Relaxed structures: R-3m PdCoO2(0001) on P63/mmc Al5C3N(0001)

4 cells of PdCoO2(0001) on 3 of Al5C3N(0001), with [11-20] along [1-100]; the film is strained by +2.1% and +2.1% in the plane and −0.6% along its normal. The learned potential PET-MAD placed the film on the substrate, for up to three pairs of terminations. DFT then relaxed up to 6 Å on each side of the interface, with the rest of the substrate held and the rest of the film rigid, and the same atoms of each slab alone.

The interface (30 Al, 18 C, 8 Co, 6 N, 16 O and 8 Pd atoms), relaxed in r2SCAN+rVV10:
86
Lattice="0 5.7543 0 -4.9834 -2.8772 0 0 0 44.8" pbc="T T F"
N -3.32 -0.003 7.191
N -4.981 2.874 7.191
N -1.659 2.874 7.191
Al -4.982 0.956 7.33
Al -1.66 0.956 7.33
Al -3.321 3.833 7.33
Al -3.321 -0.004 9.222
Al -4.982 2.873 9.222
Al -1.66 2.873 9.222
C -4.981 0.955 9.542
C -1.659 0.955 9.542
C -3.32 3.832 9.542
Al -3.322 -1.918 11.453
Al -1.661 0.959 11.453
Al 0 3.836 11.453
C -3.322 0 12.443
C 0 0 12.443
C -1.661 2.877 12.443
Al -1.661 -0.959 13.435
Al -3.322 1.918 13.435
Al 0 1.918 13.435
C -1.661 -0.959 15.351
C -3.322 1.918 15.351
C 0 1.918 15.351
Al -3.322 0 15.642
Al 0 0 15.642
Al -1.661 2.877 15.642
Al -1.661 -0.959 17.633
N -3.322 0 17.633
N 0 0 17.633
Al -3.322 1.918 17.633
Al 0 1.918 17.633
N -1.661 2.877 17.633
Al -3.322 0 19.623
Al 0 0 19.623
Al -1.661 2.877 19.623
C -1.661 -0.959 19.915
C -3.322 1.918 19.915
C 0 1.918 19.915
Al -4.983 -0.96 21.828
Al -3.321 1.918 21.827
Al -1.66 4.794 21.836
C -3.315 -0.004 22.827
C -1.66 2.882 22.825
C -0.004 5.75 22.825
Al -4.958 0.944 23.823
Al -1.66 0.987 23.823
Al -3.347 3.82 23.824
C -3.368 -1.942 25.733
C -4.944 0.935 25.73
C -1.664 1.009 25.732
Al -3.26 -0.037 26.007
Al -0.07 -0.038 26.007
Al -1.664 2.956 26.006
Pd -4.413 0.631 27.947
Pd -1.657 1.632 27.949
Pd -3.9 3.492 27.949
Pd -1.674 -0.949 27.958
O -1.664 -0.956 30.042
O -4.162 0.489 29.986
O -1.663 1.913 29.989
O -4.146 3.358 29.988
Co -3.324 -0.959 30.944
Co -0.834 0.481 30.945
Co -3.324 1.92 30.931
Co -0.831 3.36 30.944
O -2.495 0.485 31.875
O -4.981 1.92 31.875
O -0.001 1.92 31.872
O -2.496 3.356 31.875
Pd -2.493 0.482 33.867
Pd -0.001 1.92 33.867
Pd -2.493 3.359 33.867
Pd -0.001 4.797 33.867
O -2.492 0.482 35.833
O -0.001 1.921 35.833
O -2.492 3.359 35.833
O -0.001 4.798 35.833
Co -4.155 -2.395 36.791
Co -1.663 -0.957 36.791
Co -4.155 0.482 36.791
Co -1.663 1.92 36.791
O -3.324 -0.957 37.632
O -0.833 0.482 37.632
O -3.324 1.92 37.632
O -0.833 3.359 37.632

The strained slab of R-3m PdCoO2(0001) alone (8 Co, 16 O and 8 Pd atoms), relaxed in r2SCAN+rVV10:
32
Lattice="0 5.7543 0 -4.9834 -2.8772 0 0 0 23.04" pbc="T T F"
Pd -4.145 -2.393 6.694
Pd -1.653 -0.954 6.694
Pd -4.145 0.484 6.694
Pd -1.653 1.923 6.694
O -4.151 0.477 8.722
O -1.66 1.916 8.722
O -4.151 3.354 8.722
O -1.66 4.793 8.722
Co -3.321 -0.962 9.655
Co -0.829 0.477 9.655
Co -3.321 1.915 9.654
Co -0.829 3.354 9.655
O -4.982 -0.962 10.591
O -2.49 0.477 10.591
O -4.982 1.915 10.591
O -2.49 3.354 10.591
Pd -4.982 -0.963 12.588
Pd -2.49 0.476 12.588
Pd -4.982 1.914 12.588
Pd -2.49 3.353 12.588
O -4.981 -0.962 14.554
O -2.49 0.476 14.554
O -4.981 1.915 14.554
O -2.49 3.353 14.554
Co -4.152 0.476 15.512
Co -1.66 1.915 15.512
Co -4.152 3.353 15.512
Co -1.66 4.792 15.512
O -3.322 -0.963 16.353
O -0.83 0.476 16.353
O -3.322 1.914 16.353
O -0.83 3.353 16.353

The interface (30 Al, 18 C, 8 Co, 6 N, 16 O and 8 Pd atoms), relaxed in r2SCAN+rVV10:
86
Lattice="0 5.7543 0 -4.9834 -2.8772 0 0 0 44.8" pbc="T T F"
Al -3.323 -0.001 7.148
Al -1.662 2.876 7.148
Al -0.001 5.753 7.148
C -3.323 1.917 7.391
C -0.001 1.917 7.391
C -1.662 4.794 7.391
Al -4.98 -0.961 9.333
Al -3.319 1.916 9.333
Al -1.658 4.793 9.333
C -3.321 -0.002 10.339
C -4.983 2.875 10.339
C -1.66 2.875 10.339
Al -1.661 0.958 11.324
Al -3.322 3.835 11.324
Al 0 3.835 11.324
C -3.322 -1.918 13.238
C -1.661 0.959 13.238
C 0 3.836 13.238
Al -3.322 0 13.53
Al 0 0 13.53
Al -1.661 2.877 13.53
Al -3.322 -1.918 15.52
N -3.322 0 15.52
N 0 0 15.52
Al -1.661 0.959 15.52
N -1.661 2.877 15.52
Al 0 3.836 15.52
Al -3.322 0 17.51
Al 0 0 17.51
Al -1.661 2.877 17.51
C -3.322 -1.918 17.802
C -1.661 0.959 17.802
C 0 3.836 17.802
Al -3.322 -1.918 19.718
Al -1.661 0.959 19.718
Al 0 3.836 19.718
C -3.322 0 20.709
C 0 0 20.709
C -1.661 2.877 20.709
Al -3.331 1.913 21.707
Al 0 1.928 21.707
Al -1.653 4.79 21.707
C -3.34 1.908 23.624
C 0 1.937 23.624
C -1.645 4.785 23.624
Al -3.303 -0.012 23.923
Al 0 0.023 23.923
Al -1.682 2.865 23.923
N -3.289 -0.02 25.925
N -0.001 0.04 25.924
Al -3.369 1.893 25.89
Al -0.002 1.97 25.89
N -1.697 2.857 25.924
Al -1.619 4.77 25.89
Pd -4.979 -2.172 28.019
Pd -2.723 -0.347 28.02
Pd -2.268 2.517 28.019
Pd -0.013 3.844 28.017
O -2.491 -0.479 30.037
O -0.001 0.961 30.039
O -2.493 2.392 30.038
O -0.001 3.836 30.092
Co -4.153 -0.478 30.994
Co -1.661 0.958 30.981
Co -4.155 2.396 30.995
Co -1.66 3.833 30.994
O -0.834 -0.477 31.925
O -3.318 0.958 31.926
O -0.833 2.393 31.925
O -3.322 3.836 31.921
Pd -3.322 0.958 33.919
Pd -0.83 2.396 33.919
Pd -3.322 3.835 33.919
Pd -0.83 5.274 33.919
O -3.321 0.958 35.885
O -0.83 2.397 35.885
O -3.321 3.835 35.885
O -0.83 5.274 35.885
Co -2.492 -0.481 36.843
Co 0 0.958 36.843
Co -2.492 2.397 36.843
Co 0 3.835 36.843
O -4.154 -0.481 37.684
O -1.662 0.958 37.684
O -4.154 2.396 37.684
O -1.662 3.835 37.684

The interface (30 Al, 18 C, 8 Co, 6 N, 16 O and 8 Pd atoms), relaxed in r2SCAN+rVV10:
86
Lattice="0 5.7543 0 -4.9834 -2.8772 0 0 0 44.8" pbc="T T F"
N -3.32 -0.003 7.007
N -4.981 2.874 7.007
N -1.659 2.874 7.007
Al -4.982 0.956 7.146
Al -1.66 0.956 7.146
Al -3.321 3.833 7.146
Al -3.321 -0.004 9.037
Al -4.982 2.873 9.037
Al -1.66 2.873 9.037
C -4.981 0.955 9.357
C -1.659 0.955 9.357
C -3.32 3.832 9.357
Al -3.322 -1.918 11.269
Al -1.661 0.959 11.269
Al 0 3.836 11.269
C -3.322 0 12.259
C 0 0 12.259
C -1.661 2.877 12.259
Al -1.661 -0.959 13.251
Al -3.322 1.918 13.251
Al 0 1.918 13.251
C -1.661 -0.959 15.166
C -3.322 1.918 15.166
C 0 1.918 15.166
Al -3.322 0 15.458
Al 0 0 15.458
Al -1.661 2.877 15.458
Al -1.661 -0.959 17.448
N -3.322 0 17.448
N 0 0 17.448
Al -3.322 1.918 17.448
Al 0 1.918 17.448
N -1.661 2.877 17.448
Al -3.322 0 19.439
Al 0 0 19.439
Al -1.661 2.877 19.439
C -1.661 -0.959 19.731
C -3.322 1.918 19.731
C 0 1.918 19.731
Al -4.982 -0.959 21.658
Al -3.321 1.918 21.652
Al -1.66 4.794 21.658
C -3.321 -0.005 22.627
C -0.003 0.002 22.627
C -1.656 2.879 22.627
Al -4.965 0.97 23.645
Al -1.678 0.968 23.644
Al -3.321 3.815 23.645
C -4.916 0.998 25.572
C -1.729 0.998 25.572
C -3.321 3.759 25.571
Al -3.327 -0.074 26.248
Al -1.594 2.912 26.249
Al -0.055 0.037 26.252
O -3.33 -0.828 28.037
O -0.719 0.42 28.036
O -0.944 3.29 28.037
O -3.326 1.921 28.101
Co -2.489 0.501 29.045
Co -4.973 1.905 29.046
Co -0.003 1.92 29.02
Co -2.515 3.354 29.045
O -4.166 -2.392 29.968
O -1.664 -0.957 29.958
O -4.155 0.471 29.967
O -1.656 1.927 29.967
Pd -1.665 -0.958 31.945
Pd -4.165 -2.397 31.952
Pd -4.152 0.474 31.952
Pd -1.661 1.926 31.951
O -4.158 -2.398 33.94
O -1.666 -0.96 33.94
O -4.158 0.479 33.94
O -1.666 1.917 33.94
Co -3.328 -0.961 34.872
Co -0.836 0.478 34.872
Co -3.328 1.917 34.872
Co -0.836 3.355 34.872
O -2.497 0.478 35.789
O -0.006 1.916 35.789
O -2.497 3.355 35.789
O -0.006 4.794 35.789
Pd -4.979 -0.951 37.837
Pd -2.487 0.488 37.837
Pd -4.979 1.927 37.837
Pd -2.487 3.365 37.837

The strained slab of R-3m PdCoO2(0001) alone (8 Co, 16 O and 8 Pd atoms), relaxed in r2SCAN+rVV10:
32
Lattice="0 5.7543 0 -4.9834 -2.8772 0 0 0 23.04" pbc="T T F"
O -3.324 -0.954 6.673
O -0.832 0.484 6.673
O -3.324 1.923 6.673
O -0.832 3.362 6.673
Co -2.494 0.484 7.53
Co -0.002 1.922 7.53
Co -2.493 3.361 7.531
Co -0.002 4.8 7.531
O -4.154 -2.393 8.487
O -1.663 -0.955 8.487
O -4.155 0.484 8.487
O -1.663 1.922 8.487
Pd -4.155 -2.395 10.462
Pd -1.663 -0.956 10.462
Pd -4.155 0.482 10.462
Pd -1.663 1.921 10.462
O -4.155 -2.396 12.459
O -1.663 -0.957 12.459
O -4.155 0.481 12.459
O -1.663 1.92 12.459
Co -3.326 -0.958 13.391
Co -0.834 0.481 13.391
Co -3.326 1.919 13.391
Co -0.834 3.358 13.391
O -2.495 0.481 14.308
O -0.003 1.919 14.308
O -2.495 3.358 14.308
O -0.003 4.796 14.308
Pd -4.976 -0.948 16.356
Pd -2.485 0.491 16.356
Pd -4.976 1.929 16.356
Pd -2.485 3.368 16.356
